Relaxed structures: Ti(0001) on NaCl(110) (rock salt structure)

The metal film is strained to fit the substrate, and the learned potential PET-MAD placed it. DFT then relaxed the substrate's upper half and the film's two nearest planes, with the rest of the film rigid.

The strained film alone (72 Ti atoms), relaxed in r2SCAN+rVV10:
72
Lattice="-7.8732 0 0 -3.9366 -16.7015 0 0 0 28.738" pbc="T T F"
Ti -5.837 -10.588 16.211
Ti -7.346 -5.923 16.236
Ti -4.525 -5.034 16.243
Ti -6.692 -3.165 16.247
Ti -6.033 -0.38 16.199
Ti -7.159 -16.162 16.259
Ti -4.299 -15.257 16.268
Ti -9.333 -14.312 16.266
Ti -6.467 -13.369 16.262
Ti -3.645 -12.457 16.264
Ti -8.655 -11.521 16.264
Ti -2.999 -9.68 16.272
Ti -8.019 -8.731 16.276
Ti -5.164 -7.798 16.272
Ti -2.32 -6.878 16.252
Ti -1.662 -4.106 16.273
Ti -3.866 -2.243 16.28
Ti -1.011 -1.308 16.255
Ti -5.522 -16.359 18.433
Ti -10.535 -15.427 18.437
Ti -7.686 -14.477 18.424
Ti -4.838 -13.582 18.431
Ti -9.88 -12.629 18.423
Ti -7.015 -11.692 18.422
Ti -4.222 -10.787 18.428
Ti -9.229 -9.852 18.434
Ti -6.369 -8.942 18.424
Ti -3.521 -7.99 18.426
Ti -8.555 -7.045 18.417
Ti -5.736 -6.144 18.431
Ti -2.895 -5.213 18.424
Ti -7.902 -4.274 18.428
Ti -5.076 -3.372 18.434
Ti -2.221 -2.429 18.424
Ti -7.242 -1.488 18.413
Ti -4.438 -0.565 18.426
Ti -7.111 -16.232 20.845
Ti -4.267 -15.304 20.845
Ti -9.297 -14.376 20.845
Ti -6.454 -13.448 20.845
Ti -3.611 -12.52 20.845
Ti -8.641 -11.593 20.845
Ti -5.798 -10.665 20.845
Ti -2.955 -9.737 20.845
Ti -7.985 -8.809 20.845
Ti -5.142 -7.881 20.845
Ti -2.299 -6.953 20.845
Ti -7.329 -6.025 20.845
Ti -4.486 -5.098 20.845
Ti -1.643 -4.17 20.845
Ti -6.673 -3.242 20.845
Ti -3.83 -2.314 20.845
Ti -0.987 -1.386 20.845
Ti -6.017 -0.458 20.845
Ti -5.434 -16.541 23.158
Ti -10.464 -15.613 23.158
Ti -7.621 -14.685 23.158
Ti -4.778 -13.758 23.158
Ti -9.808 -12.83 23.158
Ti -6.965 -11.902 23.158
Ti -4.122 -10.974 23.158
Ti -9.152 -10.046 23.158
Ti -6.309 -9.118 23.158
Ti -3.466 -8.19 23.158
Ti -8.496 -7.263 23.158
Ti -5.653 -6.335 23.158
Ti -2.81 -5.407 23.158
Ti -7.84 -4.479 23.158
Ti -4.996 -3.551 23.158
Ti -2.153 -2.623 23.158
Ti -7.184 -1.695 23.158
Ti -4.34 -0.767 23.158

The substrate's slab alone (30 Cl and 30 Na atoms), relaxed in r2SCAN+rVV10:
60
Lattice="-7.8732 0 0 -3.9366 -16.7015 0 0 0 28.738" pbc="T T F"
Cl -9.835 -11.135 5.5
Cl -5.898 -11.135 5.5
Cl -5.898 -5.568 5.5
Cl -1.961 -5.568 5.5
Cl -5.898 0 5.5
Cl -1.961 0 5.5
Na -9.847 -13.913 5.679
Na -5.91 -13.913 5.679
Na -5.91 -8.346 5.679
Na -1.974 -8.346 5.679
Na -5.91 -2.779 5.679
Na -1.974 -2.779 5.679
Na -11.8 -16.699 7.423
Na -7.864 -16.699 7.423
Na -7.864 -11.132 7.423
Na -3.927 -11.132 7.423
Na -7.864 -5.565 7.423
Na -3.927 -5.565 7.423
Cl -7.873 -13.918 7.505
Cl -3.937 -13.918 7.505
Cl -7.873 -8.351 7.505
Cl -3.937 -8.351 7.505
Cl -7.873 -2.783 7.505
Cl -3.937 -2.783 7.505
Na -9.841 -13.918 9.481
Na -5.905 -13.918 9.481
Cl -9.841 -11.134 9.481
Cl -5.905 -11.134 9.481
Na -5.905 -8.351 9.481
Na -1.968 -8.351 9.481
Cl -5.905 -5.567 9.481
Cl -1.968 -5.567 9.481
Na -5.905 -2.784 9.481
Na -1.968 -2.784 9.481
Cl -5.905 0 9.481
Cl -1.968 0 9.481
Na -7.887 -16.697 11.539
Na -3.95 -16.697 11.539
Cl -7.874 -13.917 11.452
Cl -3.937 -13.917 11.452
Na -7.887 -11.13 11.539
Na -3.95 -11.13 11.539
Cl -7.874 -8.35 11.452
Cl -3.937 -8.35 11.452
Na -7.887 -5.563 11.539
Na -3.95 -5.563 11.539
Cl -7.874 -2.783 11.452
Cl -3.937 -2.783 11.452
Na -9.847 -13.907 13.275
Na -5.91 -13.907 13.275
Na -5.91 -8.34 13.275
Na -1.974 -8.34 13.275
Na -5.91 -2.773 13.275
Na -1.974 -2.773 13.275
Cl -9.856 -11.135 13.451
Cl -5.92 -11.135 13.451
Cl -5.92 -5.567 13.451
Cl -1.983 -5.567 13.451
Cl -5.92 0 13.451
Cl -1.983 0 13.451

The strained film alone (72 Ti atoms), relaxed in r2SCAN+rVV10:
72
Lattice="-7.8732 0 0 -3.9366 -16.7015 0 0 0 28.738" pbc="T T F"
Ti -7.058 -15.865 15.785
Ti -4.215 -14.937 15.785
Ti -9.245 -14.009 15.785
Ti -6.402 -13.081 15.785
Ti -3.559 -12.153 15.785
Ti -8.589 -11.225 15.785
Ti -5.746 -10.298 15.785
Ti -2.903 -9.37 15.785
Ti -7.933 -8.442 15.785
Ti -5.09 -7.514 15.785
Ti -2.247 -6.586 15.785
Ti -7.277 -5.658 15.785
Ti -4.434 -4.73 15.785
Ti -1.591 -3.803 15.785
Ti -6.621 -2.875 15.785
Ti -3.778 -1.947 15.785
Ti -0.935 -1.019 15.785
Ti -5.965 -0.091 15.785
Ti -5.429 -16.064 17.954
Ti -10.459 -15.136 17.954
Ti -7.616 -14.208 17.954
Ti -4.772 -13.28 17.954
Ti -9.802 -12.353 17.954
Ti -6.959 -11.425 17.954
Ti -4.116 -10.497 17.954
Ti -9.146 -9.569 17.954
Ti -6.303 -8.641 17.954
Ti -3.46 -7.713 17.954
Ti -8.49 -6.785 17.954
Ti -5.647 -5.858 17.954
Ti -2.804 -4.93 17.954
Ti -7.834 -4.002 17.954
Ti -4.991 -3.074 17.954
Ti -2.148 -2.146 17.954
Ti -7.178 -1.218 17.954
Ti -4.335 -0.29 17.954
Ti -7.025 -15.95 20.37
Ti -4.182 -15.022 20.37
Ti -9.212 -14.094 20.37
Ti -6.369 -13.166 20.37
Ti -3.525 -12.238 20.37
Ti -8.556 -11.31 20.37
Ti -5.712 -10.382 20.37
Ti -2.869 -9.454 20.37
Ti -7.899 -8.527 20.37
Ti -5.056 -7.599 20.37
Ti -2.213 -6.671 20.37
Ti -7.243 -5.743 20.37
Ti -4.4 -4.815 20.37
Ti -1.557 -3.887 20.37
Ti -6.587 -2.959 20.37
Ti -3.744 -2.032 20.37
Ti -0.901 -1.104 20.37
Ti -5.931 -0.176 20.37
Ti -5.348 -16.259 22.683
Ti -10.378 -15.331 22.683
Ti -7.535 -14.403 22.683
Ti -4.692 -13.475 22.683
Ti -9.722 -12.547 22.683
Ti -6.879 -11.619 22.683
Ti -4.036 -10.692 22.683
Ti -9.066 -9.764 22.683
Ti -6.223 -8.836 22.683
Ti -3.38 -7.908 22.683
Ti -8.41 -6.98 22.683
Ti -5.567 -6.052 22.683
Ti -2.724 -5.124 22.683
Ti -7.754 -4.197 22.683
Ti -4.911 -3.269 22.683
Ti -2.068 -2.341 22.683
Ti -7.098 -1.413 22.683
Ti -4.255 -0.485 22.683
